Relaxed point defects in TlInS2 (C2/c)

Each is one defect in a periodic cell, named by the atoms that it adds and removes. Nearby atoms may have rearranged, and its site needn't be the most stable one. Unless it was free, the lattice is the bulk crystal's, which may come from another functional.

Cd in place of one In atom (CdIn15S32Tl16, charge -1), relaxed in r2SCAN+rVV10:
64
Lattice="0 -10.9428 0 -10.9305 0 0.661 3.567 0 -14.6504" pbc="T T T"
S 2.768 -3.202 -13.981
S -2.707 -8.656 -13.651
S -0.005 -6.023 -13.727
S -5.465 -0.549 -13.394
Tl 2.422 -8.387 -12.867
Tl -0.248 -0.138 -12.685
Tl -3.05 -2.901 -12.554
In 1.263 -4.368 -12.439
Tl -5.709 -5.618 -12.349
In -4.189 -9.843 -12.104
In -1.495 -7.153 -12.132
In -6.955 -1.691 -11.805
S -0.145 -2.906 -11.061
S -5.612 -8.414 -10.698
S -2.806 -5.656 -10.658
S -2.741 -0.343 -10.687
S 0.044 -8.416 -10.613
S -8.24 -5.812 -10.333
S -5.42 -2.966 -10.292
S -8.245 -0.19 -10.315
In 1.385 -1.691 -9.497
In -1.366 -9.842 -9.192
In -4.084 -7.161 -9.164
Tl 0.142 -5.638 -8.941
In -6.833 -4.378 -8.861
Tl -2.503 -2.911 -8.768
Tl -5.343 -0.142 -8.621
Tl -8.001 -8.381 -8.383
S -0.097 -0.55 -7.899
S -2.876 -8.679 -7.658
S -5.551 -6.013 -7.563
S -8.345 -3.212 -7.33
S 0.998 -7.647 -6.73
S -1.801 -4.919 -6.419
S -4.461 -2.283 -6.347
S -7.153 -10.363 -6.158
Tl 0.641 -2.537 -5.504
Tl -1.966 -10.766 -5.291
Tl -4.924 -8.099 -5.213
In -0.503 -6.579 -5.149
Tl -7.572 -5.448 -4.994
In -3.286 -3.798 -4.819
In -5.982 -1.088 -4.838
Cd -8.764 -9.278 -4.53
S -1.921 -7.986 -3.704
S 0.869 -10.795 -3.621
S 0.873 -5.135 -3.637
S -7.398 -2.505 -3.402
S -4.578 -10.614 -3.324
S -4.584 -5.283 -3.331
S -1.763 -2.543 -3.274
S -7.186 -7.978 -2.919
In -0.394 -9.276 -2.173
In -5.879 -3.765 -1.862
In -3.165 -1.1 -1.859
Tl -1.636 -5.351 -1.66
Tl -4.36 -8.009 -1.481
In -8.601 -6.573 -1.53
Tl -7.213 -10.702 -1.407
Tl -9.788 -2.509 -1.137
S -1.89 -10.397 -0.564
S -4.651 -2.292 -0.322
S -7.359 -4.885 -0.243
S -10.135 -7.733 0.004

Cd in place of one In atom (CdIn15S32Tl16, charge +1), loosely relaxed in r2SCAN+rVV10:
64
Lattice="0 -10.9428 0 -10.9305 0 0.661 3.567 0 -14.6504" pbc="T T T"
S 2.817 -3.227 -13.934
S -0.057 -5.999 -13.677
S -2.859 -8.548 -13.647
S -5.52 -0.47 -13.464
Tl 2.322 -8.249 -12.895
Tl -0.145 -0.26 -12.695
Tl -2.94 -2.926 -12.612
In 1.272 -4.369 -12.395
Tl -5.776 -5.488 -12.329
In -4.254 -9.863 -12.063
In -1.584 -7.054 -12.09
In -6.941 -1.627 -11.82
S -0.121 -2.897 -11.01
S 2.665 -0.138 -11.01
S -5.669 -8.423 -10.671
S 0.013 -8.399 -10.724
S -2.719 -0.314 -10.739
S -2.88 -5.589 -10.604
S -8.226 -5.801 -10.291
S -5.413 -2.947 -10.328
In 1.429 -1.648 -9.477
In -1.358 -9.815 -9.244
In -4.151 -7.148 -9.147
Tl 0.154 -5.607 -8.928
In -6.804 -4.338 -8.833
Tl -2.521 -2.887 -8.808
Tl -5.332 -0.124 -8.638
Tl -8.052 -8.373 -8.42
S -0.05 -0.47 -7.911
S -2.827 -8.626 -7.701
S -5.576 -5.991 -7.506
S -8.333 -3.186 -7.318
S 1.069 -7.627 -6.555
S -4.55 -2.345 -6.375
S -1.584 -4.821 -6.316
S -7.304 -10.463 -6.106
Tl 0.721 -2.422 -5.575
Tl -2.18 -0.014 -5.521
Tl -4.951 -8.182 -5.323
In -0.629 -6.676 -5.054
In -3.276 -3.789 -4.855
Tl -7.556 -5.436 -4.81
In -6.021 -1.165 -4.812
In -8.655 -9.217 -4.45
S -2.111 -8.253 -3.94
S -4.567 -10.684 -3.356
S -4.614 -5.312 -3.43
S -1.693 -2.486 -3.394
S -7.397 -2.496 -3.272
S -9.892 -10.773 -2.982
S -7.037 -8.007 -3.009
S 0.59 -5.736 -2.999
In -0.484 -9.305 -2.409
In -3.072 -1.079 -1.914
In -5.828 -3.815 -1.842
Tl -4.165 -8.068 -1.569
Tl -2.1 -4.905 -1.522
Tl -7.059 -10.856 -1.375
Tl -9.744 -2.711 -1.074
S -10.354 -7.161 -0.814
Cd -7.744 -7.145 -0.757
S -1.765 -10.368 -0.622
S -4.346 -2.492 -0.382
S -7.409 -4.736 -0.225

Cd in place of one In atom (CdIn15S32Tl16, atomic moments summing to 0.5 μB), loosely relaxed in r2SCAN+rVV10:
64
Lattice="0 -10.9428 0 -10.9305 0 0.661 3.567 0 -14.6504" pbc="T T T"
S 2.898 -3.23 -13.94
S -0.004 -5.964 -13.752
S -2.641 -8.559 -13.642
S -5.29 -0.696 -13.377
Tl 2.516 -8.332 -12.958
Tl -0.229 -0.116 -12.728
In 1.307 -4.349 -12.455
Tl -3.049 -2.901 -12.48
In -4.177 -9.788 -12.168
In -1.385 -7.129 -12.087
Tl -5.55 -5.409 -12.142
In -6.893 -1.66 -11.77
S -0.101 -2.883 -11.071
S -5.541 -8.294 -10.767
S -2.738 -0.312 -10.729
S 0.153 -8.426 -10.632
S -2.589 -5.619 -10.53
S -8.234 -0.109 -10.392
S -8.149 -5.751 -10.346
S -5.359 -2.776 -10.13
In 1.419 -1.605 -9.539
In -1.327 -9.815 -9.254
In -4.007 -7.105 -9.156
Tl 0.231 -5.55 -8.939
In -6.773 -4.307 -8.839
Tl -2.411 -2.827 -8.718
Tl -5.279 -0.012 -8.634
Tl -7.909 -8.301 -8.453
S -0.062 -0.483 -7.932
S -2.847 -8.695 -7.7
S -5.523 -5.992 -7.567
S -8.315 -3.126 -7.355
S 1.006 -7.665 -6.633
S -1.87 -5.054 -6.464
S -4.482 -2.215 -6.358
S -7.256 -10.369 -6.138
Tl 0.657 -2.536 -5.644
Tl -2.078 -10.804 -5.357
Tl -4.771 -7.964 -5.17
Tl -7.532 -5.295 -5.102
In -0.436 -6.469 -5.048
In -3.286 -3.798 -4.911
In -6.006 -1.062 -4.811
In -8.667 -9.18 -4.512
S 0.913 -10.807 -3.847
S 0.9 -4.851 -3.76
S -1.763 -7.895 -3.512
S -4.556 -5.298 -3.41
S -7.43 -2.501 -3.425
S -1.825 -2.453 -3.378
S -4.612 -10.593 -3.31
S -7.127 -7.974 -2.975
In -0.382 -9.476 -2.22
In -6.015 -3.921 -1.913
In -3.3 -1.175 -1.877
Cd -8.249 -6.097 -1.764
Tl -1.714 -5.171 -1.693
Tl -4.241 -8.071 -1.441
Tl -7.231 -10.612 -1.338
Tl -9.996 -2.366 -1.224
S -1.876 -10.577 -0.598
S -4.745 -2.466 -0.369
S -9.972 -6.641 0.01
S -9.703 -8.69 0.186
